Relaxed structures: P2/c ScNbO4(110) on Pm-3m BaSnO3(110)

2 cells of ScNbO4(110) on 3 of BaSnO3(110), with [1-10] along [1-11]; the film is strained by −0.6% and −4.2% in the plane and +2.9% along its normal. The learned potential PET-MAD placed the film on the substrate, for up to three pairs of terminations. DFT then relaxed up to 6 Å on each side of the interface, with the rest of the substrate held and the rest of the film rigid, and the same atoms of each slab alone.

The interface (21 Ba, 20 Nb, 143 O, 20 Sc and 21 Sn atoms), relaxed in r2SCAN+rVV10:
225
Lattice="4.1233 5.8312 0 -8.2465 5.8312 0 0 0 53.76" pbc="T T F"
O -6.184 4.471 7.137
O -2.061 4.47 7.137
O 2.063 4.471 7.137
Ba -4.122 5.684 8.145
Ba 0.001 5.684 8.145
Ba -4.122 11.515 8.145
O 0.001 2.621 8.289
O -4.122 8.452 8.289
O 0.001 8.452 8.289
Sn -2.06 2.974 8.386
Sn 2.063 2.974 8.386
Sn -2.06 8.805 8.386
O -6.185 7.136 9.584
O -2.061 7.136 9.584
O 2.062 7.136 9.584
O -2.065 4.23 9.957
O 2.058 4.23 9.957
O -2.065 10.061 9.957
O -0.001 0.017 11.216
Sn -6.185 5.826 11.22
O -4.124 5.848 11.216
Sn -2.062 5.826 11.22
O -0.001 5.848 11.216
Sn 2.061 5.826 11.22
Ba -0.002 2.889 11.267
Ba -4.126 8.72 11.267
Ba -0.003 8.72 11.267
O -2.062 1.458 12.689
O -6.185 4.373 12.689
O -2.062 4.373 12.689
O 2.062 4.373 12.689
O -6.185 7.289 12.689
O -2.062 7.289 12.689
Ba 0 0 14.147
O -4.123 2.916 14.147
Sn -2.062 2.916 14.147
O 0 2.916 14.147
Sn 2.062 2.916 14.147
Ba -4.123 5.831 14.147
Ba 0 5.831 14.147
O -4.123 8.747 14.147
Sn -2.062 8.747 14.147
O -2.062 1.458 15.605
O -6.185 4.373 15.605
O -2.062 4.373 15.605
O 2.062 4.373 15.605
O -6.185 7.289 15.605
O -2.062 7.289 15.605
O 0 0 17.062
Ba -4.123 2.916 17.062
Ba 0 2.916 17.062
Sn -6.185 5.831 17.062
O -4.123 5.831 17.062
Sn -2.062 5.831 17.062
O 0 5.831 17.062
Sn 2.062 5.831 17.062
Ba -4.123 8.747 17.062
O -2.062 1.458 18.52
O -6.185 4.373 18.52
O -2.062 4.373 18.52
O 2.062 4.373 18.52
O -6.185 7.289 18.52
O -2.062 7.289 18.52
Ba 0 0 19.978
O -4.123 2.916 19.978
Sn -2.062 2.916 19.978
O 0 2.916 19.978
Sn 2.062 2.916 19.978
Ba -4.123 5.831 19.978
Ba 0 5.831 19.978
O -4.123 8.747 19.978
Sn -2.062 8.747 19.978
O -2.062 1.458 21.436
O -6.185 4.373 21.436
O -2.062 4.373 21.436
O 2.062 4.373 21.436
O -6.185 7.289 21.436
O -2.062 7.289 21.436
Ba -0.032 2.913 22.841
O -0.003 0.051 22.893
Ba -4.109 2.927 22.909
Sn -6.174 5.82 22.887
O -4.104 5.809 22.882
Sn -2.06 5.845 22.922
O -0.009 5.837 22.876
Sn 2.052 5.826 22.877
Ba -4.114 8.725 22.882
O -2.018 4.341 24.29
O 2.095 4.284 24.272
O -2.18 10.164 24.263
O -5.979 7.186 24.386
O 1.962 7.251 24.383
O -2.045 7.263 24.533
O -0.035 2.567 25.556
Sn -6.287 8.584 25.736
O -4.118 3.035 25.755
Sn -2.012 2.979 25.808
Ba 3.896 5.709 25.754
Ba 0.123 5.848 25.799
Sn -2.018 8.929 25.841
Ba -3.979 5.852 26.046
O -4.019 8.698 26.119
O 1.916 4.158 27.072
O -1.671 4.516 27.08
O -6.073 4.645 27.154
O -2.3 1.673 27.384
O -5.866 7.224 27.407
O -0.913 7.043 28.193
Sc -5.109 9 28.373
O -4.309 10.854 28.354
Nb -6.839 5.847 28.626
Nb 0.688 7.806 28.846
Sc -1.162 4.998 28.927
O -3.41 3.854 29.022
O -3.282 8.269 29.079
O 0.534 1.573 29.193
O 0.833 5.536 29.205
O -6.198 5.065 30.204
O -5.903 9.128 30.29
O -2.363 1.725 30.434
O -2.214 5.88 30.392
Sc -4.236 4.769 30.75
Nb -2.599 7.781 30.663
Nb 1.697 5.003 30.801
O -0.765 8.419 30.842
Sc -0.358 1.92 30.9
O -0.424 3.984 30.856
O 3.411 5.673 31.13
O -4.392 6.816 31.137
O -3.516 8.973 31.933
O -2.911 4.074 32.135
O 0.536 5.917 32.106
O -6.984 7.149 32.086
Sc 0.708 7.913 32.312
Nb -5.347 8.02 32.343
Sc -3.239 10.948 32.285
Nb -1.301 5.041 32.372
O 2.099 3.902 32.735
O -5.395 4.835 32.836
O -1.954 6.779 32.769
O -1.36 1.997 32.893
O -0.653 4.529 34.031
O -4.776 7.445 34.031
O -0.032 8.472 34.119
O -4.155 11.388 34.119
Nb -0.768 1.442 34.559
Sc 1.362 4.343 34.604
Nb -4.891 4.358 34.559
Sc -2.761 7.259 34.604
O 0.872 2.323 34.863
O -3.251 5.239 34.863
O 1.535 6.33 34.898
O -2.588 9.246 34.898
O -1.83 2.642 35.771
O -5.953 5.558 35.771
O -1.165 6.651 35.804
O -5.288 9.567 35.804
Sc -1.654 4.629 36.065
Sc -5.777 7.544 36.065
Nb 0.477 7.528 36.113
Nb -3.647 10.444 36.113
O -0.259 0.5 36.548
O -4.383 3.416 36.548
O 0.36 4.444 36.642
O -3.763 7.359 36.642
O 1.029 7.004 37.81
O -3.094 9.92 37.81
O -2.473 5.116 37.898
O -6.597 8.031 37.898
Nb 0.914 3.917 38.338
Nb -3.209 6.833 38.338
Sc -1.079 0.987 38.383
Sc -5.202 3.903 38.383
O 2.554 4.798 38.642
O -1.569 7.714 38.642
O -0.906 2.974 38.677
O -5.029 5.89 38.677
O -3.606 3.295 39.583
O -0.148 5.117 39.55
O -7.729 6.21 39.583
O -4.271 8.033 39.55
Sc 0.028 7.104 39.844
Sc -4.095 10.02 39.844
Nb -1.964 4.172 39.892
Nb -6.088 7.088 39.892
O 1.423 2.975 40.327
O -2.7 5.891 40.327
O 2.042 6.919 40.421
O -2.081 9.834 40.421
O -1.353 3.641 41.57
O -5.476 6.556 41.57
O -0.783 7.604 41.68
O -4.906 10.52 41.68
Nb 2.615 6.412 42.111
Nb -1.509 9.328 42.111
Sc 0.65 3.457 42.177
Sc -3.473 6.372 42.177
O 0.157 1.401 42.412
O -3.966 4.317 42.412
O 0.799 5.441 42.484
O -3.325 8.357 42.484
O -1.862 5.78 43.337
O 1.545 7.626 43.29
O -5.986 8.695 43.337
O -2.578 10.541 43.29
Sc -2.269 3.758 43.562
Sc -6.392 6.673 43.562
Nb -0.255 6.709 43.657
Nb -4.378 9.624 43.657
O -0.324 3.384 44.182
O 3.031 5.47 44.174
O -4.447 6.299 44.182
O -1.092 8.385 44.174
O 0.252 6.283 45.363
O -3.871 9.198 45.363
O -2.757 4.206 45.454
O -6.88 7.122 45.454
Nb 0.226 2.651 45.829
Nb -3.898 5.567 45.829
Sc 2.059 5.76 45.929
Sc -2.064 8.675 45.929
O -1.165 1.631 46.592
O 1.246 4.007 46.626
O -5.288 4.546 46.592
O -2.877 6.923 46.626

The strained slab of P2/c ScNbO4(110) alone (20 Nb, 80 O and 20 Sc atoms), relaxed in r2SCAN+rVV10:
120
Lattice="4.1233 5.8312 0 -8.2465 5.8312 0 0 0 32" pbc="T T F"
O -1.543 3.967 6.629
O -5.666 6.883 6.629
O 0.167 7.423 6.584
O -3.956 10.338 6.584
Sc -0.657 5.682 7.276
Sc -4.78 8.597 7.276
Nb -2.927 2.94 7.383
Nb -7.05 5.856 7.383
O 0.06 1.38 7.783
O -4.063 4.295 7.784
O 1.136 5.14 7.879
O -2.987 8.055 7.879
O -2.391 2.213 9.034
O -6.514 5.129 9.034
O -1.604 5.961 9.056
O -5.727 8.877 9.056
Nb 1.659 4.72 9.585
Nb -2.464 7.636 9.585
Sc -0.452 1.834 9.665
Sc -4.575 4.75 9.665
O -0.137 3.793 9.949
O 3.271 5.65 9.893
O -4.261 6.709 9.949
O -0.852 8.566 9.893
O -2.879 4.197 10.818
O 0.616 5.987 10.752
O -7.003 7.112 10.818
O -3.508 8.903 10.752
Sc 0.753 7.971 11.049
Sc -3.37 10.886 11.049
Nb -1.207 5.007 11.106
Nb -5.331 7.922 11.106
O 2.187 3.821 11.543
O -1.937 6.737 11.543
O -1.369 1.957 11.656
O -5.492 4.873 11.656
O -0.64 4.512 12.808
O -4.763 7.427 12.808
O -0.019 8.455 12.896
O -4.142 11.37 12.896
Nb -0.755 1.425 13.335
Nb -4.878 4.34 13.335
Sc 1.376 4.326 13.381
Sc -2.748 7.242 13.381
O 0.886 2.306 13.64
O -3.238 5.221 13.64
O 1.549 6.313 13.674
O -2.575 9.228 13.674
O -1.816 2.625 14.548
O -5.94 5.541 14.548
O -1.152 6.634 14.581
O -5.275 9.549 14.581
Sc -1.641 4.612 14.841
Sc -5.764 7.527 14.841
Nb 0.49 7.511 14.89
Nb -3.633 10.426 14.89
O -0.246 0.483 15.325
O -4.369 3.398 15.325
O 0.374 4.426 15.418
O -3.749 7.342 15.418
O 1.043 6.987 16.587
O -3.081 9.902 16.587
O -2.46 5.098 16.675
O -6.583 8.014 16.675
Nb 0.927 3.9 17.114
Nb -3.196 6.815 17.114
Sc -1.065 0.97 17.16
Sc -5.189 3.885 17.16
O 2.568 4.781 17.419
O -1.556 7.697 17.419
O -0.892 2.957 17.453
O -5.016 5.872 17.453
O -0.134 5.1 18.327
O -4.258 8.016 18.327
O -3.593 3.277 18.36
O -7.716 6.193 18.36
Sc 0.042 7.087 18.621
Sc -4.082 10.002 18.621
Nb -1.951 4.154 18.669
Nb -6.074 7.07 18.669
O 1.436 2.958 19.104
O -2.687 5.873 19.104
O 2.056 6.901 19.198
O -2.067 9.817 19.198
O -1.34 3.623 20.347
O -5.463 6.539 20.347
O -0.77 7.587 20.457
O -4.893 10.502 20.457
Nb 2.628 6.395 20.888
Nb -1.495 9.31 20.888
Sc 0.663 3.439 20.954
Sc -3.46 6.355 20.954
O 0.17 1.384 21.189
O -3.953 4.3 21.189
O 0.812 5.424 21.261
O -3.311 8.339 21.261
O -1.849 5.763 22.113
O 1.558 7.608 22.067
O -5.972 8.678 22.113
O -2.565 10.524 22.067
Sc -2.256 3.74 22.339
Sc -6.379 6.656 22.339
Nb -0.241 6.691 22.434
Nb -4.364 9.607 22.434
O -0.31 3.366 22.959
O 3.044 5.452 22.951
O -4.433 6.282 22.959
O -1.079 8.368 22.951
O 0.266 6.265 24.14
O -3.857 9.181 24.14
O -2.744 4.189 24.231
O -6.867 7.104 24.231
Nb 0.239 2.634 24.605
Nb -3.884 5.549 24.605
Sc 2.073 5.742 24.706
Sc -2.051 8.658 24.706
O -1.152 1.613 25.369
O 1.26 3.99 25.402
O -5.275 4.529 25.369
O -2.864 6.905 25.402
